Relaxed structures: P41212 SiO2(100) on I-42m Cu2CdGeTe4(110)

3 cells of SiO2(100) on 2 of Cu2CdGeTe4(110), with [011] along [1-10]; the film is strained by +3.2% and −1.2% in the plane and −0.4% along its normal. The learned potential PET-MAD placed the film on the substrate, for up to three pairs of terminations. DFT then relaxed up to 6 Å on each side of the interface, with the rest of the substrate held and the rest of the film rigid, and the same atoms of each slab alone.

The interface (12 Cd, 24 Cu, 12 Ge, 96 O, 48 Si and 48 Te atoms), relaxed in r2SCAN+rVV10:
240
Lattice="5.1251 7.0316 0 -9.6473 7.0316 0 0 0 60.48" pbc="T T F"
Te -0.832 1.074 7.436
Te -3.093 8.106 7.436
Cu -5.312 7.643 8.238
Cu 2.074 7.643 8.238
Te -1.893 4.441 9.394
Te -4.154 11.473 9.394
Ge -2.286 7.031 9.597
Ge 5.101 7.031 9.597
Te -7.111 7.768 9.861
Te 0.275 7.768 9.861
Cd -4.286 3.441 10.274
Cd -6.547 10.473 10.274
Te -1.246 0.991 11.733
Cu -1.269 3.588 11.738
Te -3.507 8.023 11.733
Cu -3.53 10.62 11.738
Te 1.21 4.488 12.023
Cu -5.831 7.014 11.953
Cu 1.556 7.014 11.953
Te -1.051 11.52 12.023
Cd 0 0 14.053
Ge -4.824 3.516 14.053
Ge 2.563 3.516 14.053
Te -2.287 4.205 14.053
Cd -2.261 7.032 14.053
Te -6.964 7.921 14.053
Te 0.422 7.922 14.053
Te -4.548 11.237 14.053
Te -6.152 4.484 16.105
Te 1.234 4.484 16.105
Cu -1.131 3.516 16.229
Cu -5.954 7.032 16.229
Cu 1.432 7.032 16.229
Cu -3.392 10.547 16.229
Te -1.329 0.968 16.353
Te -3.59 8 16.353
Ge 0 0 18.404
Cd -4.824 3.516 18.404
Cd 2.563 3.516 18.404
Te -2.141 4.406 18.404
Ge -2.261 7.032 18.404
Te -7.111 7.721 18.404
Te 0.276 7.721 18.404
Te -4.402 11.437 18.404
Te -1.329 0.968 20.455
Te -3.59 8 20.455
Cu -1.131 3.516 20.579
Cu -5.954 7.032 20.579
Cu 1.432 7.032 20.579
Cu -3.392 10.547 20.579
Te -6.152 4.484 20.703
Te 1.234 4.484 20.703
Cd 0 0 22.755
Ge -4.824 3.516 22.755
Ge 2.563 3.516 22.755
Te -2.287 4.205 22.755
Cd -2.261 7.032 22.755
Te -6.964 7.921 22.755
Te 0.422 7.922 22.755
Te -4.548 11.237 22.755
Te -6.152 4.484 24.806
Te 1.234 4.484 24.806
Cu -1.131 3.516 24.93
Cu -5.954 7.032 24.93
Cu 1.432 7.032 24.93
Cu -3.392 10.547 24.93
Te -1.329 0.968 25.054
Te -3.59 8 25.054
Ge 0 0 27.105
Cd -4.824 3.516 27.105
Cd 2.563 3.516 27.105
Te -2.141 4.406 27.105
Ge -2.261 7.032 27.105
Te -7.111 7.721 27.105
Te 0.276 7.721 27.105
Te -4.402 11.437 27.105
Cu -5.647 6.856 28.958
Cu -1.111 3.442 29.194
Te 1.229 4.399 29.311
Cu 1.392 6.986 29.301
Te 3.805 7.953 29.265
Cu -3.522 10.518 29.293
Te -1.161 11.509 29.266
Te -3.476 7.978 29.391
Ge 0.296 10.368 31.088
Te -2.412 4.253 31.203
Te -4.672 11.604 31.329
Ge 2.558 3.571 31.452
Te 0.454 7.844 31.541
Cd -2.25 7.019 32.043
Cd -0.321 0.41 32.061
Te -7.074 8.007 32.289
Te 0.802 4.841 32.853
Cu -1.075 3.13 32.953
Te -6.04 4.461 33.063
Cu -3.268 10.822 33.153
O -1.181 1.437 33.884
O -2.714 6.483 34.035
O -3.396 2.67 34.642
O -3.992 10.358 34.781
Si 1.985 5.562 34.936
O -5.043 7.35 34.922
Si -6.46 8.057 34.874
Si -4.704 3.542 35.002
O 3.505 5.048 34.963
Si 2.809 8.538 35.031
O 1.964 7.153 35.112
Si -3.722 6.439 35.247
O -6.473 9.579 35.371
Si -5.321 10.75 35.5
O -4.263 4.934 35.666
O -7.546 7.237 35.732
O -0.646 9.699 35.836
O 0.892 4.883 35.882
O -1.752 1.845 36.523
O -3.152 6.956 36.679
O -5.023 11.054 37.07
Si -7.889 7.027 37.318
Si 0.289 4.718 37.365
Si -1.146 9.438 37.357
O -1.211 5.298 37.486
O 0.257 0.517 37.565
O -2.672 9.887 37.614
O -2.748 12.473 37.589
Si -0.659 1.831 37.722
O 0.277 3.143 37.666
Si -2.049 6.654 37.806
O -0.997 7.886 37.771
Si -3.634 11.152 37.892
O -6.818 7.82 38.245
O -0.117 10.295 38.242
O 1.34 5.524 38.27
O -1.278 1.797 39.207
O -2.71 6.514 39.274
O -4.113 11.181 39.432
Si 1.745 5.882 39.774
Si -6.395 8.226 39.774
Si 0.238 10.57 39.774
O -4.89 5.145 39.967
O 1.742 7.489 39.967
O -6.398 9.833 39.967
O -3.385 3.057 40.095
O 3.248 5.401 40.095
O -4.892 7.745 40.095
Si -3.971 6.44 40.291
Si 2.662 8.784 40.291
Si -5.478 11.128 40.291
O 0.662 5.152 40.724
O -7.478 7.496 40.724
O -0.846 9.84 40.724
O -1.943 1.734 41.816
O -3.451 6.422 41.816
O -4.958 11.11 41.816
Si 0.277 4.763 42.242
Si -7.863 7.107 42.242
Si -1.231 9.451 42.242
O 0.28 3.157 42.436
O -1.228 7.844 42.436
O -2.735 12.532 42.436
O 0.281 0.554 42.563
O -1.226 5.242 42.563
O -2.734 9.93 42.563
Si -0.639 1.86 42.759
Si -2.146 6.548 42.759
Si -3.654 11.235 42.759
O 1.361 5.492 43.193
O -6.779 7.836 43.193
O -0.146 10.18 43.193
O -1.16 1.881 44.284
O -2.667 6.569 44.284
O -4.175 11.257 44.284
Si 1.745 5.882 44.71
Si -6.395 8.226 44.71
Si 0.238 10.57 44.71
O -4.89 5.145 44.903
O 1.742 7.489 44.903
O -6.398 9.833 44.903
O -3.385 3.057 45.031
O 3.248 5.401 45.031
O -4.892 7.745 45.031
Si -3.971 6.44 45.227
Si 2.662 8.784 45.227
Si -5.478 11.128 45.227
O 0.662 5.152 45.661
O -7.478 7.496 45.661
O -0.846 9.84 45.661
O -1.943 1.734 46.752
O -3.451 6.422 46.752
O -4.958 11.11 46.752
Si 0.277 4.763 47.178
Si -7.863 7.107 47.178
Si -1.231 9.451 47.178
O 0.28 3.157 47.373
O -1.228 7.844 47.373
O -2.735 12.532 47.373
O 0.281 0.554 47.5
O -1.226 5.242 47.5
O -2.734 9.93 47.5
Si -0.639 1.86 47.695
Si -2.146 6.548 47.695
Si -3.654 11.235 47.695
O 1.361 5.492 48.13
O -6.779 7.836 48.13
O -0.146 10.18 48.13
O -1.169 1.902 49.231
O -2.676 6.59 49.231
O -4.184 11.277 49.231
Si 1.705 5.884 49.657
Si -6.435 8.228 49.657
Si 0.197 10.572 49.657
O -4.913 5.156 49.786
O 1.72 7.5 49.786
O -6.42 9.843 49.786
O -3.42 3.061 50.014
O 3.212 5.405 50.014
O -4.928 7.749 50.014
Si -4.018 6.438 50.137
Si 2.615 8.782 50.137
Si -5.525 11.126 50.137
O 0.558 5.223 50.57
O -7.582 7.567 50.57
O -0.949 9.911 50.57
O -1.856 1.614 51.644
O -3.364 6.302 51.644
O -4.871 10.989 51.644
Si -0.338 1.731 52.048
Si -1.845 6.419 52.048
Si -3.353 11.106 52.048
O 0.388 3.1 52.083
O -1.119 7.787 52.083
O -2.627 12.475 52.083
Si 0.551 4.776 52.177
Si -7.589 7.119 52.177
Si -0.956 9.463 52.177
O -1.088 5.139 52.523
O -9.228 7.483 52.523
O -2.595 9.827 52.523
O 1.672 5.314 53.051
O -6.468 7.658 53.051
O 0.164 10.002 53.051

The strained slab of P41212 SiO2(100) alone (96 O and 48 Si atoms), relaxed in r2SCAN+rVV10:
144
Lattice="5.1251 7.0316 0 -9.6473 7.0316 0 0 0 32" pbc="T T F"
O -0.838 1.528 6.797
O -2.358 6.196 6.785
O -3.856 10.875 6.796
O -3.271 2.846 7.126
O 3.367 5.186 7.122
O -4.782 7.53 7.124
Si -2.144 1.672 7.563
Si -4.594 3.505 7.59
O -4.758 5.048 7.582
Si 2.045 5.849 7.584
Si -3.656 6.355 7.561
O 1.885 7.392 7.566
Si -6.104 8.192 7.588
O -6.265 9.735 7.577
Si -5.159 11.039 7.564
O 0.826 4.995 8.092
O -7.322 7.335 8.093
O -0.686 9.677 8.094
O -2.014 1.932 9.201
O -3.516 6.626 9.197
O -5.026 11.31 9.2
Si 0.24 4.746 9.609
Si -7.903 7.09 9.612
Si -1.268 9.433 9.612
O 0.245 0.587 9.803
O -1.261 5.276 9.797
O -2.768 9.962 9.802
O 0.282 3.176 9.914
O -1.222 7.864 9.921
O -2.731 12.552 9.919
Si -0.68 1.885 10.098
Si -2.185 6.573 10.098
Si -3.693 11.26 10.099
O 1.317 5.547 10.52
O -6.823 7.891 10.52
O -0.189 10.236 10.52
O -1.163 1.819 11.64
O -2.671 6.503 11.639
O -4.177 11.192 11.641
Si 1.728 5.885 12.05
Si -6.412 8.229 12.05
Si 0.221 10.573 12.05
O -4.907 5.148 12.243
O 1.726 7.492 12.243
O -6.414 9.836 12.243
O -3.401 3.06 12.371
O 3.231 5.404 12.371
O -4.909 7.748 12.371
Si -3.987 6.443 12.567
Si 2.645 8.787 12.567
Si -5.495 11.131 12.567
O 0.645 5.155 13.001
O -7.495 7.499 13.001
O -0.863 9.843 13.001
O -1.96 1.737 14.092
O -3.468 6.425 14.092
O -4.975 11.113 14.092
Si 0.26 4.766 14.518
Si -7.88 7.11 14.518
Si -1.247 9.454 14.518
O 0.263 3.16 14.713
O -1.245 7.847 14.713
O -2.752 12.535 14.713
O 0.265 0.557 14.84
O -1.243 5.245 14.84
O -2.75 9.933 14.84
Si -0.656 1.863 15.035
Si -2.163 6.551 15.035
Si -3.67 11.238 15.035
O 1.344 5.495 15.47
O -6.796 7.839 15.47
O -0.163 10.183 15.47
O -1.177 1.884 16.56
O -2.684 6.572 16.56
O -4.191 11.26 16.56
Si 1.728 5.885 16.987
Si -6.412 8.229 16.987
Si 0.221 10.573 16.987
O -4.907 5.148 17.179
O 1.726 7.492 17.179
O -6.414 9.836 17.179
O -3.401 3.06 17.308
O 3.231 5.404 17.308
O -4.909 7.748 17.308
Si -3.987 6.443 17.503
Si 2.645 8.787 17.503
Si -5.495 11.131 17.503
O 0.645 5.155 17.937
O -7.495 7.499 17.937
O -0.863 9.843 17.937
O -1.96 1.737 19.029
O -3.468 6.425 19.029
O -4.975 11.113 19.029
Si 0.26 4.766 19.455
Si -7.88 7.11 19.455
Si -1.247 9.454 19.455
O 0.263 3.16 19.649
O -1.245 7.847 19.649
O -2.752 12.535 19.649
O 0.265 0.557 19.776
O -1.243 5.245 19.776
O -2.75 9.933 19.776
Si -0.656 1.863 19.971
Si -2.163 6.551 19.971
Si -3.67 11.238 19.971
O 1.344 5.495 20.406
O -6.796 7.839 20.406
O -0.163 10.183 20.406
O -1.185 1.905 21.507
O -2.693 6.593 21.507
O -4.2 11.28 21.507
Si 1.688 5.888 21.933
Si -6.452 8.231 21.933
Si 0.18 10.575 21.933
O -4.929 5.159 22.063
O 1.703 7.503 22.063
O -6.437 9.846 22.063
O -3.437 3.064 22.29
O 3.196 5.408 22.29
O -4.944 7.752 22.29
Si -4.035 6.441 22.413
Si 2.598 8.785 22.413
Si -5.542 11.129 22.413
O 0.541 5.226 22.847
O -7.599 7.57 22.847
O -0.966 9.914 22.847
O -1.873 1.617 23.92
O -3.38 6.305 23.92
O -4.888 10.993 23.92
Si -0.354 1.734 24.325
Si -1.862 6.422 24.325
Si -3.369 11.11 24.325
O 0.371 3.103 24.36
O -1.136 7.79 24.36
O -2.644 12.478 24.36
Si 0.535 4.779 24.453
Si -7.605 7.122 24.453
Si -0.973 9.466 24.453
O -1.104 5.142 24.8
O -9.244 7.486 24.8
O -2.612 9.83 24.8
O 1.655 5.317 25.328
O -6.485 7.661 25.328
O 0.148 10.005 25.328

The interface (12 Cd, 24 Cu, 12 Ge, 96 O, 48 Si and 48 Te atoms), relaxed in r2SCAN+rVV10:
240
Lattice="5.1251 7.0316 0 -9.6473 7.0316 0 0 0 60.48" pbc="T T F"
Te -0.832 1.074 7.06
Te -3.093 8.106 7.06
Cu -5.312 7.643 7.862
Cu 2.074 7.643 7.862
Te -1.893 4.441 9.018
Te -4.154 11.473 9.018
Ge -2.286 7.031 9.221
Ge 5.101 7.031 9.221
Te -7.111 7.768 9.485
Te 0.275 7.768 9.485
Cd -4.286 3.441 9.899
Cd -6.547 10.473 9.899
Te -1.246 0.991 11.357
Cu -1.269 3.588 11.363
Te -3.507 8.023 11.357
Cu -3.53 10.62 11.363
Te 1.21 4.488 11.647
Cu -5.831 7.014 11.577
Cu 1.556 7.014 11.577
Te -1.051 11.52 11.647
Cd 0 0 13.678
Ge -4.824 3.516 13.678
Ge 2.563 3.516 13.678
Te -2.287 4.205 13.678
Cd -2.261 7.032 13.678
Te -6.964 7.921 13.678
Te 0.422 7.922 13.678
Te -4.548 11.237 13.678
Te -6.152 4.484 15.729
Te 1.234 4.484 15.729
Cu -1.131 3.516 15.853
Cu -5.954 7.032 15.853
Cu 1.432 7.032 15.853
Cu -3.392 10.547 15.853
Te -1.329 0.968 15.977
Te -3.59 8 15.977
Ge 0 0 18.028
Cd -4.824 3.516 18.028
Cd 2.563 3.516 18.028
Te -2.141 4.406 18.028
Ge -2.261 7.032 18.028
Te -7.111 7.721 18.028
Te 0.276 7.721 18.028
Te -4.402 11.437 18.028
Te -1.329 0.968 20.079
Te -3.59 8 20.079
Cu -1.131 3.516 20.203
Cu -5.954 7.032 20.203
Cu 1.432 7.032 20.203
Cu -3.392 10.547 20.203
Te -6.152 4.484 20.328
Te 1.234 4.484 20.328
Cd 0 0 22.379
Ge -4.824 3.516 22.379
Ge 2.563 3.516 22.379
Te -2.287 4.205 22.379
Cd -2.261 7.032 22.379
Te -6.964 7.921 22.379
Te 0.422 7.922 22.379
Te -4.548 11.237 22.379
Te -6.152 4.484 24.43
Te 1.234 4.484 24.43
Cu -1.131 3.516 24.554
Cu -5.954 7.032 24.554
Cu 1.432 7.032 24.554
Cu -3.392 10.547 24.554
Te -1.329 0.968 24.678
Te -3.59 8 24.678
Ge 0 0 26.729
Cd -4.824 3.516 26.729
Cd 2.563 3.516 26.729
Te -2.141 4.406 26.729
Ge -2.261 7.032 26.729
Te -7.111 7.721 26.729
Te 0.276 7.721 26.729
Te -4.402 11.437 26.729
Te -1.388 1.051 28.753
Te -3.603 7.924 28.811
Cu -1.147 3.606 28.945
Te 1.196 4.592 28.935
Cu -5.993 6.971 28.9
Cu -3.366 10.463 28.859
Cu 1.322 7.159 29.03
Te -1.003 11.447 29.009
Ge -7.105 10.467 30.838
Cd -9.481 7.126 30.865
Te -4.643 11.374 30.87
Ge -4.687 3.453 31.028
Te -6.822 7.92 31.108
Te -2.177 4.208 31.209
Cd -2.286 7.224 31.244
Te 0.461 7.896 31.332
Cu -2.909 10.397 32.385
Cu -0.887 2.367 32.542
Te -6.158 4.937 32.708
O -3.42 8.534 32.704
O 4.211 7.417 32.801
Te 1.135 4.002 33.01
O -3.158 2.534 34.04
Si -4.126 8.604 34.136
Si 4.068 6.631 34.183
O -5.583 9.372 34.207
O -5.574 12.019 34.232
Si -6.479 10.689 34.503
O -4.296 7.07 34.671
Si -5.069 5.678 34.886
O 2.619 7.001 34.851
O -3.161 9.471 35.134
O -1.554 4.626 35.207
O -9.533 7.133 35.194
Si 1.849 8.343 35.185
Si -2.817 3.612 35.269
O -4.123 4.529 35.489
O 0.387 7.973 35.718
O -6.227 5.92 35.948
O 2.555 3.571 36.02
O -2.64 2.335 36.312
Si 0.261 0.583 36.721
Si -1.147 5.213 36.691
Si -2.844 9.875 36.657
O 0.329 2.205 36.756
O 0.399 4.832 36.93
Si 1.289 3.476 37.043
O -1.419 6.775 36.964
O -1.336 9.44 37.049
O -2.98 11.461 36.963
Si -0.47 8.082 37.089
Si -7.171 5.729 37.228
O -8.003 7.092 37.351
O -2.218 4.457 37.624
O 4.217 6.896 37.581
O -3.897 9.059 37.557
O 0.314 8.067 38.502
O 1.783 3.395 38.574
O -6.373 5.614 38.613
Si -2.703 4.033 39.089
Si 3.93 6.377 39.089
Si -4.21 8.721 39.089
O -2.7 2.426 39.282
O -4.208 7.114 39.282
O -5.715 11.802 39.282
O -4.206 4.514 39.41
O 2.427 6.858 39.41
O -5.713 9.202 39.41
Si -5.127 5.819 39.606
Si 1.505 8.163 39.606
Si -6.635 10.507 39.606
O -1.619 4.763 40.04
O 5.013 7.107 40.04
O -3.127 9.451 40.04
O 2.493 3.493 41.131
O -5.647 5.837 41.131
O 0.986 8.181 41.131
Si 0.273 0.464 41.557
Si -1.235 5.152 41.557
Si -2.742 9.84 41.557
O 0.27 2.071 41.751
O -1.238 6.759 41.751
O -2.745 11.447 41.751
O 0.268 4.673 41.878
O -7.872 7.017 41.878
O -1.239 9.361 41.878
Si 1.189 3.368 42.074
Si -6.951 5.712 42.074
Si -0.319 8.055 42.074
O -2.319 4.423 42.508
O 4.314 6.767 42.508
O -3.826 9.111 42.508
O 1.709 3.347 43.599
O -6.431 5.69 43.599
O 0.202 8.034 43.599
Si -2.703 4.033 44.026
Si 3.93 6.377 44.026
Si -4.21 8.721 44.026
O -2.7 2.426 44.218
O -4.208 7.114 44.218
O -5.715 11.802 44.218
O -4.206 4.514 44.346
O 2.427 6.858 44.346
O -5.713 9.202 44.346
Si -5.127 5.819 44.542
Si 1.505 8.163 44.542
Si -6.635 10.507 44.542
O -1.619 4.763 44.976
O 5.013 7.107 44.976
O -3.127 9.451 44.976
O 2.493 3.493 46.068
O -5.647 5.837 46.068
O 0.986 8.181 46.068
Si 0.273 0.464 46.493
Si -1.235 5.152 46.493
Si -2.742 9.84 46.493
O 0.27 2.071 46.688
O -1.238 6.759 46.688
O -2.745 11.447 46.688
O 0.268 4.673 46.815
O -7.872 7.017 46.815
O -1.239 9.361 46.815
Si 1.189 3.368 47.01
Si -6.951 5.712 47.01
Si -0.319 8.055 47.01
O -2.319 4.423 47.445
O 4.314 6.767 47.445
O -3.826 9.111 47.445
O 1.69 3.273 48.542
O -6.45 5.617 48.542
O 0.183 7.961 48.542
O -2.691 2.276 48.897
Si -2.755 3.876 48.886
Si 3.878 6.22 48.886
O -4.199 6.964 48.897
Si -4.262 8.564 48.886
O -5.706 11.652 48.897
O -4.224 4.387 49.288
O 2.408 6.731 49.288
O -5.732 9.075 49.288
Si -5.111 5.743 49.446
Si 1.521 8.086 49.446
Si -6.619 10.43 49.446
O -1.661 4.386 50
O -3.168 9.074 50
O -4.676 13.761 50
O 0.612 2.006 51.041
O 2.622 3.652 50.966
Si -0.728 5.148 51.001
O -5.518 5.995 50.966
O -0.895 6.693 51.041
Si -8.868 7.492 51.001
O 1.115 8.339 50.966
Si -2.235 9.836 51.001
O -2.403 11.381 51.041
O 0.312 4.399 51.859
O -7.828 6.743 51.859
O -1.196 9.087 51.859
Si 1.456 3.163 52.029
Si -6.684 5.507 52.029
Si -0.051 7.851 52.029
O 1.783 2.665 53.418
O -6.357 5.009 53.418
O 0.276 7.353 53.418

The strained slab of P41212 SiO2(100) alone (96 O and 48 Si atoms), relaxed in r2SCAN+rVV10:
144
Lattice="5.1251 7.0316 0 -9.6473 7.0316 0 0 0 34.56" pbc="T T F"
O 4.362 6.616 6.877
O -3.812 8.754 6.855
O -3.165 2.449 8.212
Si 4.137 6.485 8.365
Si -3.987 8.72 8.352
O 2.665 6.924 9.044
O -3.922 7.128 9.045
O -5.519 9.163 8.999
O -5.472 11.896 8.979
O 0.07 0.185 9.426
Si -2.783 3.526 9.383
Si 1.906 8.264 9.366
O -3.015 9.549 9.397
Si -6.115 10.554 9.361
O -1.589 4.623 9.463
O -4.15 4.449 9.561
Si -4.688 5.914 9.588
O 0.463 7.913 10.005
O 2.282 3.466 10.31
O -6.06 6.04 10.31
O -2.598 2.313 10.483
Si -1.231 5.217 10.949
Si -2.748 9.885 10.926
Si 0.196 0.556 10.958
O 0.157 2.163 11.207
O -1.442 6.793 11.203
O -2.872 11.488 11.206
O 0.279 4.804 11.318
Si -0.42 8.056 11.343
Si 1.106 3.428 11.435
O -1.258 9.437 11.357
Si -7.151 5.787 11.505
O -8.011 7.124 11.549
O 4.221 6.793 11.842
O -3.853 9.114 11.842
O -2.338 4.506 11.883
O 0.321 8.027 12.785
O 1.752 3.386 12.901
O -6.384 5.675 12.904
Si -2.702 4.037 13.368
Si 3.93 6.381 13.368
Si -4.21 8.724 13.368
O -2.7 2.43 13.561
O -4.207 7.118 13.561
O -5.715 11.805 13.561
O -4.205 4.518 13.689
O 2.427 6.862 13.689
O -5.713 9.205 13.689
Si -5.127 5.823 13.885
Si 1.506 8.167 13.885
Si -6.634 10.511 13.885
O -1.619 4.767 14.319
O 5.014 7.111 14.319
O -3.126 9.454 14.319
O 2.493 3.497 15.41
O -5.646 5.841 15.41
O 0.986 8.184 15.41
Si 0.273 0.468 15.836
Si -1.234 5.156 15.836
Si -2.742 9.844 15.836
O 0.27 2.075 16.031
O -1.237 6.762 16.031
O -2.744 11.45 16.031
O 0.269 4.677 16.158
O -7.871 7.021 16.158
O -1.239 9.364 16.158
Si 1.189 3.371 16.353
Si -6.951 5.715 16.353
Si -0.318 8.059 16.353
O -2.318 4.427 16.788
O 4.314 6.771 16.788
O -3.826 9.114 16.788
O 1.71 3.35 17.878
O -6.43 5.694 17.878
O 0.202 8.038 17.878
Si -2.702 4.037 18.305
Si 3.93 6.381 18.305
Si -4.21 8.724 18.305
O -2.7 2.43 18.497
O -4.207 7.118 18.497
O -5.715 11.805 18.497
O -4.205 4.518 18.626
O 2.427 6.862 18.626
O -5.713 9.205 18.626
Si -5.127 5.823 18.822
Si 1.506 8.167 18.822
Si -6.634 10.511 18.822
O -1.619 4.767 19.255
O 5.014 7.111 19.255
O -3.126 9.454 19.255
O 2.493 3.497 20.347
O -5.646 5.841 20.347
O 0.986 8.184 20.347
Si 0.273 0.468 20.773
Si -1.234 5.156 20.773
Si -2.742 9.844 20.773
O 0.27 2.075 20.967
O -1.237 6.762 20.967
O -2.744 11.45 20.967
O 0.269 4.677 21.094
O -7.871 7.021 21.094
O -1.239 9.364 21.094
Si 1.189 3.371 21.289
Si -6.951 5.715 21.289
Si -0.318 8.059 21.289
O -2.318 4.427 21.724
O 4.314 6.771 21.724
O -3.826 9.114 21.724
O 1.691 3.276 22.821
O -6.449 5.62 22.821
O 0.183 7.964 22.821
O -2.691 2.28 23.176
Si -2.754 3.88 23.165
Si 3.878 6.223 23.165
O -4.198 6.968 23.176
Si -4.262 8.567 23.165
O -5.705 11.655 23.176
O -4.224 4.391 23.567
O 2.409 6.735 23.567
O -5.731 9.079 23.567
Si -5.111 5.746 23.725
Si 1.522 8.09 23.725
Si -6.618 10.434 23.725
O -1.66 4.389 24.279
O -3.168 9.077 24.279
O -4.675 13.765 24.279
O 2.622 3.655 25.245
O -5.518 5.999 25.245
O 1.115 8.343 25.245
O 0.613 2.009 25.32
Si -0.727 5.152 25.28
O -0.895 6.697 25.32
Si -8.867 7.495 25.28
Si -2.235 9.839 25.28
O -2.402 11.385 25.32
O 0.312 4.403 26.138
O -7.828 6.746 26.138
O -1.195 9.09 26.138
Si 1.457 3.167 26.308
Si -6.683 5.511 26.308
Si -0.051 7.854 26.308
O 1.784 2.668 27.697
O -6.356 5.012 27.697
O 0.276 7.356 27.697
